Relaxed structures: F-43m CdTe(110) on F-43m GaP(110)

2 cells of CdTe(110) on 3 of GaP(110), with [001] along [1-1-2]; the film is strained by +2.0% and +2.0% in the plane and −1.7% along its normal. The learned potential PET-MAD placed the film on the substrate, for up to three pairs of terminations. DFT then relaxed up to 6 Å on each side of the interface, with the rest of the substrate held and the rest of the film rigid, and the same atoms of each slab alone.

The interface (20 Cd, 30 Ga, 30 P and 20 Te atoms), relaxed in r2SCAN+rVV10:
100
Lattice="3.8427 5.4344 0 -7.6854 5.4344 0 0 0 53.76" pbc="T T F"
P -0.006 1.202 6.823
P -3.849 6.637 6.823
P -0.006 6.637 6.823
Ga -1.927 2.338 7.423
Ga -5.77 7.773 7.423
Ga -1.927 7.773 7.423
Ga 0 0.001 8.872
Ga -3.843 5.435 8.872
Ga -0.001 5.435 8.872
P -5.766 4.078 8.958
P -1.923 4.078 8.958
P 1.919 4.078 8.958
P -0.001 1.336 10.85
P -3.843 6.77 10.85
P -0.001 6.77 10.85
Ga -1.92 2.704 10.887
Ga -5.763 8.138 10.887
Ga -1.92 8.138 10.887
Ga 0 0 12.786
P -5.764 4.076 12.786
P -1.921 4.076 12.786
P 1.921 4.076 12.786
Ga -3.843 5.434 12.786
Ga 0 5.434 12.786
P 0 1.359 14.707
Ga -1.921 2.717 14.707
Ga 1.921 2.717 14.707
P -3.843 6.793 14.707
P 0 6.793 14.707
Ga -1.921 8.152 14.707
Ga 0 0 16.628
P -5.764 4.076 16.628
P -1.921 4.076 16.628
P 1.921 4.076 16.628
Ga -3.843 5.434 16.628
Ga 0 5.434 16.628
P 0 1.359 18.55
Ga -1.921 2.717 18.55
Ga 1.921 2.717 18.55
P -3.843 6.793 18.55
P 0 6.793 18.55
Ga -1.921 8.152 18.55
Ga -3.827 10.856 20.441
P -1.924 4.086 20.461
P 1.939 4.07 20.478
Ga -3.858 5.439 20.501
Ga 0.004 5.429 20.46
P -1.931 9.495 20.484
P 0.051 1.396 22.331
Ga -1.924 2.674 22.334
P -0.03 6.815 22.333
Ga -5.721 8.185 22.438
Ga -1.956 8.164 22.434
P -3.834 6.721 22.502
Ga -3.837 10.804 24.123
P -1.794 4.001 24.272
P 1.86 4.252 24.264
Ga -3.92 5.21 24.386
Ga -0.045 5.65 24.376
P -2.002 9.355 24.489
Te -0.971 2.286 25.977
Cd -1.139 7.283 26.036
Cd 1.895 3.072 26.445
Te -3.979 6.401 26.746
Te 3.083 4.843 28.521
Cd -5.579 4.955 28.629
Cd -1.739 2.074 28.787
Te -0.66 7.799 28.769
Te -0.724 3.631 30.899
Cd 2.135 3.594 30.899
Te -4.566 6.348 30.899
Cd -1.708 6.312 30.899
Cd -1.708 2.236 33.168
Cd -5.551 4.953 33.168
Te 3.119 4.99 33.168
Te -0.724 7.707 33.168
Te -0.724 3.631 35.437
Cd 2.135 3.594 35.437
Te -4.566 6.348 35.437
Cd -1.708 6.312 35.437
Cd -1.708 2.236 37.706
Cd -5.551 4.953 37.706
Te 3.119 4.99 37.706
Te -0.724 7.707 37.706
Te -0.724 3.631 39.975
Cd 2.135 3.594 39.975
Te -4.566 6.348 39.975
Cd -1.708 6.312 39.975
Cd -1.708 2.236 42.245
Cd -5.551 4.953 42.245
Te 3.119 4.99 42.244
Te -0.724 7.707 42.244
Te -0.699 3.658 44.486
Te -4.541 6.375 44.486
Cd 2.161 3.624 44.58
Cd -1.681 6.341 44.58
Cd -1.977 1.84 46.167
Cd -5.82 4.557 46.167
Te 3.045 4.87 46.939
Te -0.797 7.587 46.939

The strained slab of F-43m CdTe(110) alone (20 Cd and 20 Te atoms), relaxed in r2SCAN+rVV10:
40
Lattice="3.8427 5.4344 0 -7.6854 5.4344 0 0 0 34.56" pbc="T T F"
Te -0.802 3.512 6.911
Te -4.644 6.229 6.911
Cd 1.861 3.203 7.684
Cd -1.982 5.92 7.684
Cd -1.68 2.268 9.272
Cd -5.523 4.985 9.272
Te 3.144 5.017 9.367
Te -0.699 7.734 9.367
Te -0.719 3.628 11.608
Cd 2.14 3.592 11.608
Te -4.561 6.345 11.608
Cd -1.703 6.309 11.608
Cd -1.703 2.233 13.877
Cd -5.546 4.95 13.877
Te 3.124 4.987 13.877
Te -0.719 7.704 13.877
Te -0.719 3.628 16.146
Cd 2.14 3.592 16.146
Te -4.561 6.345 16.146
Cd -1.703 6.309 16.146
Cd -1.703 2.233 18.416
Cd -5.546 4.95 18.416
Te 3.124 4.987 18.415
Te -0.719 7.704 18.415
Te -0.719 3.628 20.684
Cd 2.14 3.592 20.685
Te -4.561 6.345 20.684
Cd -1.703 6.309 20.685
Cd -1.703 2.233 22.954
Cd -5.546 4.95 22.954
Te 3.124 4.987 22.953
Te -0.719 7.704 22.953
Te -0.694 3.655 25.196
Te -4.536 6.372 25.196
Cd 2.166 3.621 25.289
Cd -1.676 6.338 25.289
Cd -1.972 1.837 26.876
Cd -5.815 4.554 26.876
Te 3.05 4.867 27.649
Te -0.792 7.584 27.649
